Relaxed structures: Ag5In

In Ag5In, one In atom in 4 was replaced by Mg, Ga or Cd. All runs used one cell of 24 atoms, in which the atoms and the lattice relaxed.

Ag5In (R32), relaxed in HSE06:
{"group": "R32", "cell": {"a": 5.104, "c": 14.607}, "sites": [["Ag", "6c", 0, 0, 0.1663], ["Ag", "9d", 0, 0.333, 0], ["In", "3b", 0, 0, 0.5]]}

Ag5In (R32), relaxed in HSE12s:
{"group": "R32", "cell": {"a": 5.116, "c": 14.639}, "sites": [["Ag", "6c", 0, 0, 0.166], ["Ag", "9d", 0, 0.3335, 0], ["In", "3b", 0, 0, 0.5]]}

Mg substituting for In in Ag5In (R32), 1 in 4, relaxed in r2SCAN:
{"group": "R32", "cell": {"a": 10.125, "c": 14.439}, "sites": [["Ag", "6c", 0, 0, 0.1666], ["Ag", "9d", 0, 0.335, 0], ["Ag", "9d", 0, 0.8335, 0], ["Ag", "18f", 0.0011, 0.8347, 0.3344], ["Ag", "18f", 0.003, 0.5015, 0.1672], ["In", "9e", 0, 0.4999, 0.5], ["Mg", "3b", 0, 0, 0.5]]}

Mg substituting for In in Ag5In (R32), 1 in 4, relaxed in PBEsol:
{"group": "R32", "cell": {"a": 10.015, "c": 14.261}, "sites": [["Ag", "6c", 0, 0, 0.1669], ["Ag", "9d", 0, 0.3352, 0], ["Ag", "9d", 0, 0.8339, 0], ["Ag", "18f", 0.0015, 0.8346, 0.3342], ["Ag", "18f", 0.0026, 0.5013, 0.1676], ["In", "9e", 0, 0.4998, 0.5], ["Mg", "3b", 0, 0, 0.5]]}

Mg substituting for In in Ag5In (R32), 1 in 4, relaxed in HSE06:
{"group": "R32", "cell": {"a": 10.197, "c": 14.542}, "sites": [["Ag", "6c", 0, 0, 0.1663], ["Ag", "9d", 0, 0.3348, 0], ["Ag", "9d", 0, 0.8332, 0], ["Ag", "18f", 0.001, 0.8346, 0.3341], ["Ag", "18f", 0.0027, 0.5014, 0.1673], ["In", "9e", 0, 0.4996, 0.5], ["Mg", "3b", 0, 0, 0.5]]}

Ga substituting for In in Ag5In (R32), 1 in 4, relaxed in r2SCAN:
{"group": "R32", "cell": {"a": 10.097, "c": 14.439}, "sites": [["Ag", "6c", 0, 0, 0.1668], ["Ag", "9d", 0, 0.3331, 0], ["Ag", "9d", 0, 0.833, 0], ["Ag", "18f", 0.0013, 0.8356, 0.3355], ["Ag", "18f", 0.0042, 0.5016, 0.1662], ["Ga", "3b", 0, 0, 0.5], ["In", "9e", 0, 0.5009, 0.5]]}

Ga substituting for In in Ag5In (R32), 1 in 4, relaxed in PBEsol:
{"group": "R32", "cell": {"a": 9.986, "c": 14.268}, "sites": [["Ag", "6c", 0, 0, 0.1674], ["Ag", "9d", 0, 0.3335, 0], ["Ag", "9d", 0, 0.8335, 0], ["Ag", "18f", 0.0018, 0.8356, 0.3354], ["Ag", "18f", 0.004, 0.5016, 0.1668], ["Ga", "3b", 0, 0, 0.5], ["In", "9e", 0, 0.5009, 0.5]]}

Ga substituting for In in Ag5In (R32), 1 in 4, relaxed in HSE06:
{"group": "R32", "cell": {"a": 10.165, "c": 14.542}, "sites": [["Ag", "6c", 0, 0, 0.1666], ["Ag", "9d", 0, 0.3328, 0], ["Ag", "9d", 0, 0.8327, 0], ["Ag", "18f", 0.001, 0.8355, 0.3353], ["Ag", "18f", 0.004, 0.5016, 0.1662], ["Ga", "3b", 0, 0, 0.5], ["In", "9e", 0, 0.5008, 0.5]]}

Cd substituting for In in Ag5In (R32), 1 in 4, relaxed in r2SCAN:
{"group": "R32", "cell": {"a": 10.14, "c": 14.454}, "sites": [["Ag", "6c", 0, 0, 0.1664], ["Ag", "9d", 0, 0.3344, 0], ["Ag", "9d", 0, 0.8336, 0], ["Ag", "18f", 0.0008, 0.8339, 0.3336], ["Ag", "18f", 0.0013, 0.5006, 0.1669], ["Cd", "3b", 0, 0, 0.5], ["In", "9e", 0, 0.4998, 0.5]]}

Cd substituting for In in Ag5In (R32), 1 in 4, relaxed in PBEsol:
{"group": "R32", "cell": {"a": 10.025, "c": 14.275}, "sites": [["Ag", "6c", 0, 0, 0.1669], ["Ag", "9d", 0, 0.3346, 0], ["Ag", "9d", 0, 0.834, 0], ["Ag", "18f", 0.001, 0.8338, 0.3336], ["Ag", "18f", 0.0011, 0.5005, 0.1672], ["Cd", "3b", 0, 0, 0.5], ["In", "9e", 0, 0.4999, 0.5]]}

Cd substituting for In in Ag5In (R32), 1 in 4, relaxed in HSE06:
{"group": "R32", "cell": {"a": 10.213, "c": 14.558}, "sites": [["Ag", "6c", 0, 0, 0.1661], ["Ag", "9d", 0, 0.3341, 0], ["Ag", "9d", 0, 0.8333, 0], ["Ag", "18f", 0.0006, 0.8338, 0.3334], ["Ag", "18f", 0.001, 0.5005, 0.1668], ["Cd", "3b", 0, 0, 0.5], ["In", "9e", 0, 0.4997, 0.5]]}

Cd substituting for In in Ag5In (R32), 1 in 4, relaxed in HSE12s:
{"group": "R32", "cell": {"a": 10.238, "c": 14.593}, "sites": [["Ag", "6c", 0, 0, 0.166], ["Ag", "9d", 0, 0.334, 0], ["Ag", "9d", 0, 0.8331, 0], ["Ag", "18f", 0.0004, 0.8338, 0.3333], ["Ag", "18f", 0.0009, 0.5004, 0.1667], ["Cd", "3b", 0, 0, 0.5], ["In", "9e", 0, 0.4997, 0.5]]}
